Relaxed surfaces of TaSe2 (P63/mmc)

Miller indices refer to the conventional cell with roughly a = 3.5 Å, c = 13.4 Å. A slab's termination, or an adsorbate's site, needn't be the most stable one. Unless it was free, the lattice is the bulk crystal's, which may come from another functional.

A (0001) slab with O added as an adsorbate (1 O, 12 Se and 6 Ta atoms), relaxed in RPBE with the first 9 atoms held:
19
Lattice="0 5.9697 0 -5.1699 2.9849 0 0 0 24.7477" pbc="T T F"
Se -3.447 1.99 5.104
Se 0 1.99 5.104
Se -1.723 4.975 5.104
Ta -1.723 0.995 6.8
Ta -3.447 3.98 6.8
Ta 0 3.98 6.8
Se -3.447 1.99 8.497
Se 0 1.99 8.497
Se -1.723 4.975 8.497
Se -3.687 3.901 13.594
Se -1.951 6.869 13.592
Se -0.078 3.983 13.672
Ta -0.316 1.974 15.232
Ta -1.936 4.781 15.23
Ta -3.459 2.028 15.434
Se -3.754 4.131 16.979
Se -1.781 6.694 16.979
O -4.43 7.418 17.102
Se -0.834 3.551 17.253

A (0001) slab with O added as an adsorbate (1 O, 12 Se and 6 Ta atoms), relaxed in RPBE with the first 9 atoms held:
19
Lattice="0 5.9697 0 -5.1699 2.9849 0 0 0 24.7477" pbc="T T F"
Se -3.447 1.99 5.104
Se 0 1.99 5.104
Se -1.723 4.975 5.104
Ta -1.723 0.995 6.8
Ta -3.447 3.98 6.8
Ta 0 3.98 6.8
Se -3.447 1.99 8.497
Se 0 1.99 8.497
Se -1.723 4.975 8.497
Se -0.129 3.905 13.713
Se -1.853 6.89 13.713
Se -3.576 3.905 13.875
Ta -0.212 1.963 15.449
Ta -1.769 4.948 15.45
Ta -3.576 7.789 15.449
Se -3.576 3.905 17.025
Se -0.129 3.905 17.186
Se -1.852 6.89 17.186
O -3.578 3.904 18.699

A (0001) slab with O added as an adsorbate (1 O, 12 Se and 6 Ta atoms), relaxed in RPBE with the first 9 atoms held:
19
Lattice="0 5.9697 0 -5.1699 2.9849 0 0 0 24.7477" pbc="T T F"
Se -3.447 1.99 5.104
Se 0 1.99 5.104
Se -1.723 4.975 5.104
Ta -1.723 0.995 6.8
Ta -3.447 3.98 6.8
Ta 0 3.98 6.8
Se -3.447 1.99 8.497
Se 0 1.99 8.497
Se -1.723 4.975 8.497
Se -1.87 1.08 13.664
Se 0 3.81 13.664
Se -3.3 4.065 13.664
O 0 0 15.422
Ta -3.419 1.974 15.449
Ta 0 2.021 15.449
Ta -1.751 4.959 15.449
Se -1.857 1.072 17.235
Se 0 3.825 17.235
Se -3.313 4.057 17.235

A (0001) slab (12 Se and 6 Ta atoms), relaxed in RPBE with the first 9 atoms held:
18
Lattice="0 5.9697 0 -5.1699 2.9849 0 0 0 24.7477" pbc="T T F"
Se -3.447 1.99 5.104
Se 0 1.99 5.104
Se -1.723 4.975 5.104
Ta -1.723 0.995 6.8
Ta -3.447 3.98 6.8
Ta 0 3.98 6.8
Se -3.447 1.99 8.497
Se 0 1.99 8.497
Se -1.723 4.975 8.497
Se -4.012 3.698 13.831
Se -0.554 3.698 13.831
Se -2.283 6.673 13.831
Ta -0.578 1.716 15.526
Ta -2.283 4.668 15.526
Ta -3.987 7.685 15.528
Se -4.012 3.698 17.223
Se -0.554 3.698 17.223
Se -2.282 6.673 17.223

A (0001) slab with CO added as an adsorbate (1 C, 1 O, 12 Se and 6 Ta atoms), relaxed in RPBE with the first 9 atoms held:
20
Lattice="0 5.9697 0 -5.1699 2.9849 0 0 0 24.7477" pbc="T T F"
Se -3.447 1.99 5.104
Se 0 1.99 5.104
Se -1.723 4.975 5.104
Ta -1.723 0.995 6.8
Ta -3.447 3.98 6.8
Ta 0 3.98 6.8
Se -3.447 1.99 8.497
Se 0 1.99 8.497
Se -1.723 4.975 8.497
Se -1.74 1.005 13.637
Se -3.466 3.99 13.638
Se -0.018 3.992 13.638
Ta -3.461 1.998 15.333
Ta -0.019 2.005 15.333
Ta -1.746 4.983 15.333
Se -1.74 1.005 17.029
Se -3.466 3.99 17.028
Se -0.018 3.992 17.028
C -4.567 2.637 21.273
O -3.631 2.096 21.633

A (0001) slab with H added as an adsorbate (1 H, 16 Se and 8 Ta atoms), relaxed in r2SCAN with the first 12 atoms held:
25
Lattice="6.8933 0 0 -3.4466 5.9697 0 0 0 24.702" pbc="T T F"
Se 0 1.99 6.061
Se 3.447 1.99 6.061
Se -1.723 4.975 6.061
Se 1.723 4.975 6.061
Ta 1.723 0.995 7.726
Ta 5.17 0.995 7.726
Ta 0 3.98 7.726
Ta 3.447 3.98 7.726
Se 0 1.99 9.389
Se 3.447 1.99 9.389
Se -1.723 4.975 9.389
Se 1.723 4.975 9.389
Se 5.17 0.972 12.731
Se 0.019 3.991 12.731
Se 3.427 3.991 12.731
Se 1.723 0.995 12.931
Ta -0.147 2.075 14.426
Ta 3.594 2.075 14.426
Ta -1.723 4.805 14.426
Ta 1.723 4.975 14.419
Se 1.723 0.995 15.901
Se 5.17 0.973 16.136
Se 0.019 3.991 16.136
Se 3.428 3.991 16.136
H 1.723 0.995 17.382

A (0001) slab with H added as an adsorbate (1 H, 16 Se and 8 Ta atoms), relaxed in r2SCAN with the first 12 atoms held:
25
Lattice="6.8933 0 0 -3.4466 5.9697 0 0 0 24.702" pbc="T T F"
Se 0 1.99 6.061
Se 3.447 1.99 6.061
Se -1.723 4.975 6.061
Se 1.723 4.975 6.061
Ta 1.723 0.995 7.726
Ta 5.17 0.995 7.726
Ta 0 3.98 7.726
Ta 3.447 3.98 7.726
Se 0 1.99 9.389
Se 3.447 1.99 9.389
Se -1.723 4.975 9.389
Se 1.723 4.975 9.389
Se 1.724 0.99 12.782
Se 5.143 0.99 12.782
Se 3.433 3.953 12.756
Se -0.013 3.974 12.862
Ta 3.433 1.99 14.446
Ta -1.84 4.985 14.447
Ta 1.813 4.985 14.447
Ta -0.013 1.932 14.465
Se 1.754 0.964 16.136
Se 5.112 0.964 16.137
Se -0.013 4.11 16.137
Se 3.434 3.952 16.157
H -0.016 2.419 16.29

A (0001) slab with H added as an adsorbate (1 H, 16 Se and 8 Ta atoms), relaxed in r2SCAN with the first 12 atoms held:
25
Lattice="6.8933 0 0 -3.4466 5.9697 0 0 0 24.702" pbc="T T F"
Se 0 1.99 6.061
Se 3.447 1.99 6.061
Se -1.723 4.975 6.061
Se 1.723 4.975 6.061
Ta 1.723 0.995 7.726
Ta 5.17 0.995 7.726
Ta 0 3.98 7.726
Ta 3.447 3.98 7.726
Se 0 1.99 9.389
Se 3.447 1.99 9.389
Se -1.723 4.975 9.389
Se 1.723 4.975 9.389
Se 1.754 1.013 12.793
Se 5.139 1.013 12.793
Se 3.447 3.944 12.793
Se 0 3.98 12.863
H 0 0 14.484
Ta 0 1.927 14.488
Ta 3.447 1.99 14.487
Ta -1.778 5.006 14.488
Ta 1.778 5.006 14.488
Se 0 3.98 16.114
Se 1.754 1.013 16.186
Se 5.14 1.013 16.186
Se 3.447 3.945 16.186

A (0001) slab with N added as an adsorbate (1 N, 16 Se and 8 Ta atoms), relaxed in r2SCAN with the first 12 atoms held:
25
Lattice="6.8933 0 0 -3.4466 5.9697 0 0 0 24.702" pbc="T T F"
Se 0 1.99 6.061
Se 3.447 1.99 6.061
Se -1.723 4.975 6.061
Se 1.723 4.975 6.061
Ta 1.723 0.995 7.726
Ta 5.17 0.995 7.726
Ta 0 3.98 7.726
Ta 3.447 3.98 7.726
Se 0 1.99 9.389
Se 3.447 1.99 9.389
Se -1.723 4.975 9.389
Se 1.723 4.975 9.389
Se 1.785 1.03 12.791
Se 5.109 1.03 12.791
Se 3.447 3.909 12.791
Se 0 3.98 12.797
N 0 0 14.504
Ta 0 2.022 14.502
Ta 3.447 1.99 14.495
Ta -1.696 4.959 14.502
Ta 1.696 4.959 14.502
Se 1.789 1.033 16.209
Se 5.104 1.033 16.209
Se 3.447 3.904 16.209
Se 0 3.98 16.21

A (0001) slab with C added as an adsorbate (1 C, 12 Se and 6 Ta atoms), relaxed in RPBE with the first 9 atoms held:
19
Lattice="0 5.9697 0 -5.1699 2.9849 0 0 0 24.7477" pbc="T T F"
Se -3.447 1.99 5.104
Se 0 1.99 5.104
Se -1.723 4.975 5.104
Ta -1.723 0.995 6.8
Ta -3.447 3.98 6.8
Ta 0 3.98 6.8
Se -3.447 1.99 8.497
Se 0 1.99 8.497
Se -1.723 4.975 8.497
Se -1.686 0.974 13.659
Se -3.447 4.022 13.659
Se -0.037 3.959 13.659
Ta -3.447 1.99 15.257
Ta 0 1.99 15.394
Ta -1.723 4.975 15.394
Se -1.712 0.989 17.196
Se -3.447 3.992 17.196
Se -0.011 3.973 17.196
C -3.447 1.99 17.387

A (0001) slab with C added as an adsorbate (1 C, 12 Se and 6 Ta atoms), relaxed in RPBE with the first 9 atoms held:
19
Lattice="0 5.9697 0 -5.1699 2.9849 0 0 0 24.7477" pbc="T T F"
Se -3.447 1.99 5.104
Se 0 1.99 5.104
Se -1.723 4.975 5.104
Ta -1.723 0.995 6.8
Ta -3.447 3.98 6.8
Ta 0 3.98 6.8
Se -3.447 1.99 8.497
Se 0 1.99 8.497
Se -1.723 4.975 8.497
Se -1.763 1.018 13.666
Se 0 3.934 13.666
Se -3.407 4.003 13.666
C 0 0 15.449
Ta -3.331 1.923 15.449
Ta 0 2.123 15.449
Ta -1.839 4.908 15.449
Se -1.763 1.018 17.233
Se 0 3.934 17.233
Se -3.407 4.003 17.233

A (0001) slab with H added as an adsorbate (1 H, 12 Se and 6 Ta atoms), relaxed in RPBE with the first 9 atoms held:
19
Lattice="0 5.9697 0 -5.1699 2.9849 0 0 0 24.7477" pbc="T T F"
Se -3.447 1.99 5.104
Se 0 1.99 5.104
Se -1.723 4.975 5.104
Ta -1.723 0.995 6.8
Ta -3.447 3.98 6.8
Ta 0 3.98 6.8
Se -3.447 1.99 8.497
Se 0 1.99 8.497
Se -1.723 4.975 8.497
Se -3.477 3.938 13.774
Se -0.01 3.938 13.785
Se -1.712 6.923 13.774
Ta -0.01 1.972 15.496
Ta -1.763 4.914 15.459
Ta -3.427 7.899 15.459
Se -3.418 3.912 17.183
Se -0.009 4.09 17.232
Se -1.771 6.896 17.182
H -0.013 2.364 17.344

A (0001) slab with H added as an adsorbate (1 H, 12 Se and 6 Ta atoms), relaxed in RPBE with the first 9 atoms held:
19
Lattice="0 5.9697 0 -5.1699 2.9849 0 0 0 24.7477" pbc="T T F"
Se -3.447 1.99 5.104
Se 0 1.99 5.104
Se -1.723 4.975 5.104
Ta -1.723 0.995 6.8
Ta -3.447 3.98 6.8
Ta 0 3.98 6.8
Se -3.447 1.99 8.497
Se 0 1.99 8.497
Se -1.723 4.975 8.497
Se -3.315 3.904 13.667
Se -5.038 6.889 13.667
Se -1.592 0.919 13.817
Ta -3.4 1.963 15.389
Ta -1.592 4.801 15.389
Ta -4.953 4.948 15.389
Se -1.592 0.919 16.946
Se -3.315 3.904 17.126
Se -5.038 6.889 17.126
H -1.591 0.919 18.439

A (0001) slab with H added as an adsorbate (1 H, 12 Se and 6 Ta atoms), relaxed in RPBE with the first 9 atoms held:
19
Lattice="0 5.9697 0 -5.1699 2.9849 0 0 0 24.7477" pbc="T T F"
Se -3.447 1.99 5.104
Se 0 1.99 5.104
Se -1.723 4.975 5.104
Ta -1.723 0.995 6.8
Ta -3.447 3.98 6.8
Ta 0 3.98 6.8
Se -3.447 1.99 8.497
Se 0 1.99 8.497
Se -1.723 4.975 8.497
Se -1.764 1.018 13.771
Se 0 3.933 13.771
Se -3.406 4.003 13.771
H 0 0 15.484
Ta 0 1.93 15.487
Ta -3.499 2.02 15.487
Ta -1.671 5.005 15.487
Se -1.762 1.017 17.202
Se 0 3.936 17.202
Se -3.408 4.002 17.202

A (0001) slab with OH added as an adsorbate (1 H, 1 O, 12 Se and 6 Ta atoms), relaxed in RPBE with the first 9 atoms held:
20
Lattice="0 5.9697 0 -5.1699 2.9849 0 0 0 24.7477" pbc="T T F"
Se -3.447 1.99 5.104
Se 0 1.99 5.104
Se -1.723 4.975 5.104
Ta -1.723 0.995 6.8
Ta -3.447 3.98 6.8
Ta 0 3.98 6.8
Se -3.447 1.99 8.497
Se 0 1.99 8.497
Se -1.723 4.975 8.497
Se -1.778 1.289 13.563
Se -0.054 4.273 13.564
Se -3.501 4.269 13.741
Ta -3.501 2.16 15.303
Ta -0.156 2.342 15.295
Ta -1.675 5.328 15.295
Se -3.5 4.264 16.783
Se -1.776 1.286 17.044
Se -0.056 4.27 17.044
O -3.5 4.168 18.636
H -3.46 5.098 18.935

A (0001) slab with N added as an adsorbate (1 N, 12 Se and 6 Ta atoms), relaxed in RPBE with the first 9 atoms held:
19
Lattice="0 5.9697 0 -5.1699 2.9849 0 0 0 24.7477" pbc="T T F"
Se -3.447 1.99 5.104
Se 0 1.99 5.104
Se -1.723 4.975 5.104
Ta -1.723 0.995 6.8
Ta -3.447 3.98 6.8
Ta 0 3.98 6.8
Se -3.447 1.99 8.497
Se 0 1.99 8.497
Se -1.723 4.975 8.497
Se -1.687 0.998 13.673
Se -3.426 4.01 13.673
Se -5.165 6.967 13.673
Ta -3.426 2.002 15.33
Ta -5.15 4.986 15.38
Ta -1.703 4.987 15.38
Se -1.608 0.951 17.168
Se -0.075 3.936 17.169
Se -3.427 4.102 17.168
N -3.427 2.001 17.435

A (0001) slab with N added as an adsorbate (1 N, 12 Se and 6 Ta atoms), relaxed in RPBE with the first 9 atoms held:
19
Lattice="0 5.9697 0 -5.1699 2.9849 0 0 0 24.7477" pbc="T T F"
Se -3.447 1.99 5.104
Se 0 1.99 5.104
Se -1.723 4.975 5.104
Ta -1.723 0.995 6.8
Ta -3.447 3.98 6.8
Ta 0 3.98 6.8
Se -3.447 1.99 8.497
Se 0 1.99 8.497
Se -1.723 4.975 8.497
Se -1.805 1.042 13.66
Se 0 3.886 13.66
Se -3.365 4.027 13.66
N 0 0 15.435
Ta -3.39 1.957 15.444
Ta 0 2.055 15.444
Ta -1.78 4.942 15.444
Se -1.802 1.04 17.229
Se 0 3.889 17.229
Se -3.368 4.025 17.229
